Relaxed structures: Pnma Ca2Si(100) on I41/amd ZrSiO4(110)

2 cells of Ca2Si(100) on 3 of ZrSiO4(110), with [010] along [1-10]; the film is strained by −0.1% and −2.9% in the plane and +1.1% along its normal. The learned potential PET-MAD placed the film on the substrate, for up to three pairs of terminations. DFT then relaxed up to 6 Å on each side of the interface, with the rest of the substrate held and the rest of the film rigid, and the same atoms of each slab alone.

The interface (48 Ca, 96 O, 48 Si and 24 Zr atoms), relaxed in r2SCAN+rVV10:
216
Lattice="-7.8639 5.0422 0 -0.9175 -10.0844 0 0 0 56" pbc="T T F"
O -2.27 -8.991 7.201
O -1.866 -6.146 7.187
O -4.586 -3.949 7.201
O -4.182 -1.104 7.187
O -6.901 1.093 7.201
O -6.497 3.938 7.187
Si -2.075 -7.565 7.989
Si -4.39 -2.522 7.989
Si -6.706 2.52 7.989
Zr -6.01 -5.044 8.232
Zr -0.462 -5.044 8.232
Zr -2.777 -0.002 8.232
O -3.428 -7.848 8.932
O -0.733 -7.268 8.946
O -5.744 -2.806 8.932
O -3.048 -2.226 8.946
O -8.059 2.237 8.932
O -5.364 2.816 8.946
O -4.563 -5.456 9.641
O -7.46 -4.624 9.632
O -1.912 -4.624 9.632
O -6.878 -0.414 9.641
O -1.33 -0.414 9.641
O -4.227 0.418 9.632
Si -3.234 -5.042 10.488
Zr -7.165 -2.52 10.461
Zr -1.617 -2.52 10.461
Si -5.55 0.001 10.488
Si -0.001 0.001 10.488
Zr -3.932 2.522 10.461
O -1.053 -8.723 11.348
O -3.094 -6.405 11.344
O -3.369 -3.68 11.348
O -5.409 -1.363 11.344
O -5.684 1.362 11.348
O -7.724 3.679 11.344
O -5.868 -6.407 11.943
O -6.145 -3.678 11.941
O -0.597 -3.678 11.941
O -8.183 -1.365 11.943
O -2.635 -1.365 11.943
O -2.912 1.364 11.941
Zr -2.075 -7.563 12.809
Si -6.007 -5.042 12.809
Si -0.459 -5.042 12.809
Zr -4.391 -2.521 12.809
Si -2.774 0 12.809
Zr -6.706 2.521 12.809
O -7.311 -5.481 13.67
O -1.763 -5.481 13.67
O -4.703 -4.604 13.67
O -4.078 -0.438 13.67
O -7.018 0.438 13.67
O -1.47 0.438 13.67
O -3.545 -7.125 14.283
O -8.469 -2.959 14.283
O -2.921 -2.96 14.283
O -5.861 -2.083 14.283
O -0.312 -2.083 14.283
O -5.236 2.083 14.283
Zr -3.233 -5.042 15.144
Si -7.165 -2.521 15.144
Si -1.616 -2.521 15.144
Zr -5.548 0 15.144
Zr 0 0 15.144
Si -3.932 2.521 15.144
O -4.995 -6.195 16.006
O -7.019 -3.889 16.006
O -1.471 -3.889 16.006
O -7.311 -1.153 16.006
O -1.762 -1.153 16.006
O -3.786 1.153 16.006
O -1.929 -8.932 16.618
O -2.221 -6.195 16.618
O -4.245 -3.889 16.618
O -4.537 -1.153 16.618
O -6.56 1.153 16.618
O -6.852 3.889 16.618
Si -2.075 -7.563 17.48
Zr -6.007 -5.042 17.48
Zr -0.459 -5.042 17.48
Si -4.391 -2.521 17.48
Zr -2.774 0 17.48
Si -6.706 2.521 17.48
O -3.38 -8.002 18.341
O -0.771 -7.125 18.341
O -5.695 -2.959 18.341
O -3.086 -2.083 18.341
O -8.01 2.083 18.341
O -5.402 2.959 18.341
O -4.537 -5.481 18.954
O -7.477 -4.604 18.954
O -1.929 -4.604 18.954
O -6.853 -0.438 18.954
O -1.304 -0.438 18.954
O -4.244 0.438 18.954
Si -3.233 -5.042 19.815
Zr -7.165 -2.521 19.815
Zr -1.616 -2.521 19.815
Si -5.548 0 19.815
Si 0 0 19.815
Zr -3.932 2.521 19.815
O -1.075 -8.715 20.67
O -3.1 -6.416 20.663
O -3.379 -3.688 20.69
O -5.402 -1.368 20.685
O -5.691 1.379 20.659
O -7.703 3.68 20.673
O -5.836 -6.4 21.333
O -6.126 -3.687 21.34
O -0.629 -3.663 21.279
O -8.173 -1.351 21.256
O -2.631 -1.38 21.3
O -2.956 1.359 21.296
Zr -2.124 -7.554 22.141
Si -0.471 -5.035 22.124
Si -2.801 -0.012 22.144
Zr -6.669 2.544 22.144
Si -5.965 -5.044 22.227
Zr -4.377 -2.562 22.172
O -7 0.476 22.94
O -1.77 -5.513 22.976
O -4.102 -0.469 23.008
O -1.506 0.438 23.008
O -7.27 -5.468 23.096
O -4.683 -4.619 23.127
O -8.489 -2.97 23.494
O -0.3 -2.007 23.515
O -2.951 -2.935 23.7
O -5.825 -2.138 23.697
O -5.249 2.126 23.696
O -3.484 -7.234 23.758
Si -7.25 -2.453 24.418
Si -1.548 -2.524 24.441
Zr -5.587 -0.005 24.383
Zr -0.073 -0.008 24.427
Zr -3.081 -5.039 24.589
Si -3.915 2.451 24.634
O -1.191 -3.933 25.091
O -7.482 -1.035 25.15
O -1.644 -1.161 25.319
O -7.406 -3.74 25.433
O -3.991 0.989 25.399
O -4.795 -6.277 25.544
Ca -5.716 -4.457 26.705
Ca -0.966 -7.194 26.823
Ca -3.276 -0.818 26.886
Ca -7.789 0.948 26.991
Si -2.854 -4.443 27.564
Ca -4.35 -6.979 27.924
Si -6.193 -1.695 28.152
Si -6.297 3.218 28.237
Si -1.675 0.953 28.378
Ca -7.782 -4.154 29.199
Ca -1.057 -1.962 29.821
Ca -5.147 0.468 29.852
Ca -4.526 -3.517 30.135
Ca -1.088 -6.009 30.223
Ca -1.878 1.159 31.245
Ca -5.677 3.59 31.196
Si -3.786 -6.267 31.949
Si -3.361 -1.286 32.024
Si -7.293 1.235 32.024
Si -7.759 -3.831 32.072
Ca -2.276 -3.923 32.736
Ca -6.208 -1.402 32.736
Ca -0.359 -0.928 33.749
Ca -4.291 1.593 33.749
Ca -1.515 -7.063 34.068
Ca -5.446 -4.542 34.068
Ca -3.528 -1.546 35.082
Ca -7.46 0.975 35.082
Si -2.439 -4.184 35.794
Si -6.371 -1.663 35.794
Si -1.981 0.859 35.861
Si -5.913 3.38 35.861
Ca -3.988 -6.588 36.574
Ca -7.92 -4.067 36.574
Ca -1.056 -2.022 37.587
Ca -4.988 0.499 37.587
Ca -0.819 -5.972 37.907
Ca -4.75 -3.451 37.907
Ca -1.818 1.117 38.918
Ca -5.75 3.639 38.918
Si -3.821 -6.328 39.631
Si -7.753 -3.807 39.631
Si -3.361 -1.286 39.699
Si -7.293 1.235 39.699
Ca -2.276 -3.923 40.41
Ca -6.208 -1.402 40.41
Ca -0.359 -0.928 41.424
Ca -4.291 1.593 41.424
Ca -1.515 -7.063 41.743
Ca -5.446 -4.542 41.743
Ca -3.528 -1.546 42.757
Ca -7.46 0.975 42.757
Si -2.439 -4.184 43.469
Si -6.371 -1.663 43.469
Si -1.981 0.859 43.536
Si -5.913 3.38 43.536
Ca -3.981 -6.584 44.21
Ca -7.913 -4.063 44.21
Ca -1.051 -2.018 45.277
Ca -4.983 0.504 45.277
Ca -0.804 -5.965 45.665
Ca -4.736 -3.444 45.665
Ca -2.659 -8.848 46.523
Ca -6.591 -6.327 46.523
Si -3.795 -6.292 47.182
Si -7.727 -3.77 47.182
Si -3.295 -1.192 47.613
Si -7.227 1.329 47.613
Ca -2.354 -4.046 48.31
Ca -6.286 -1.525 48.31
Ca -0.394 -0.984 48.738
Ca -4.326 1.537 48.738

The strained slab of Pnma Ca2Si(100) alone (48 Ca and 24 Si atoms), relaxed in r2SCAN+rVV10:
72
Lattice="-7.8639 5.0422 0 -0.9175 -10.0844 0 0 0 35.84" pbc="T T F"
Ca -1.516 -7.041 6.913
Ca -5.449 -4.52 6.914
Ca -3.483 -1.452 7.3
Ca -7.414 1.07 7.301
Si -2.547 -4.321 8.035
Si -6.479 -1.8 8.036
Si -2.052 0.779 8.486
Si -5.984 3.302 8.485
Ca -4.104 -6.748 9.119
Ca -8.036 -4.225 9.121
Ca -1.114 -2.082 9.961
Ca -5.044 0.436 9.962
Ca -0.859 -6.01 10.395
Ca -4.79 -3.492 10.396
Ca -1.871 1.062 11.441
Ca -5.804 3.582 11.439
Si -3.85 -6.348 12.141
Si -7.781 -3.828 12.142
Si -3.409 -1.334 12.183
Si -7.341 1.187 12.183
Ca -2.324 -3.971 12.894
Ca -6.256 -1.45 12.894
Ca -0.407 -0.976 13.908
Ca -4.339 1.545 13.908
Ca -1.563 -7.111 14.227
Ca -5.495 -4.59 14.227
Ca -3.577 -1.595 15.241
Ca -7.509 0.927 15.241
Si -2.487 -4.233 15.953
Si -6.419 -1.712 15.953
Si -2.029 0.811 16.02
Si -5.961 3.332 16.02
Ca -4.036 -6.637 16.732
Ca -7.968 -4.116 16.732
Ca -1.104 -2.07 17.745
Ca -5.036 0.451 17.745
Ca -0.867 -6.02 18.066
Ca -4.798 -3.499 18.066
Ca -1.866 1.069 19.077
Ca -5.798 3.59 19.077
Si -3.869 -6.376 19.79
Si -7.801 -3.855 19.79
Si -3.409 -1.334 19.858
Si -7.341 1.187 19.858
Ca -2.324 -3.971 20.569
Ca -6.256 -1.45 20.569
Ca -0.407 -0.976 21.582
Ca -4.339 1.545 21.582
Ca -1.563 -7.111 21.902
Ca -5.495 -4.59 21.902
Ca -3.577 -1.595 22.916
Ca -7.509 0.927 22.916
Si -2.487 -4.233 23.627
Si -6.419 -1.712 23.627
Si -2.029 0.811 23.694
Si -5.961 3.332 23.694
Ca -4.029 -6.633 24.369
Ca -7.961 -4.111 24.369
Ca -1.099 -2.066 25.435
Ca -5.031 0.455 25.435
Ca -0.852 -6.013 25.824
Ca -4.784 -3.492 25.824
Ca -2.707 -8.896 26.682
Ca -6.639 -6.375 26.682
Si -3.843 -6.34 27.34
Si -7.775 -3.819 27.34
Si -3.343 -1.24 27.771
Si -7.275 1.281 27.771
Ca -2.402 -4.095 28.469
Ca -6.334 -1.573 28.469
Ca -0.442 -1.032 28.897
Ca -4.374 1.489 28.897
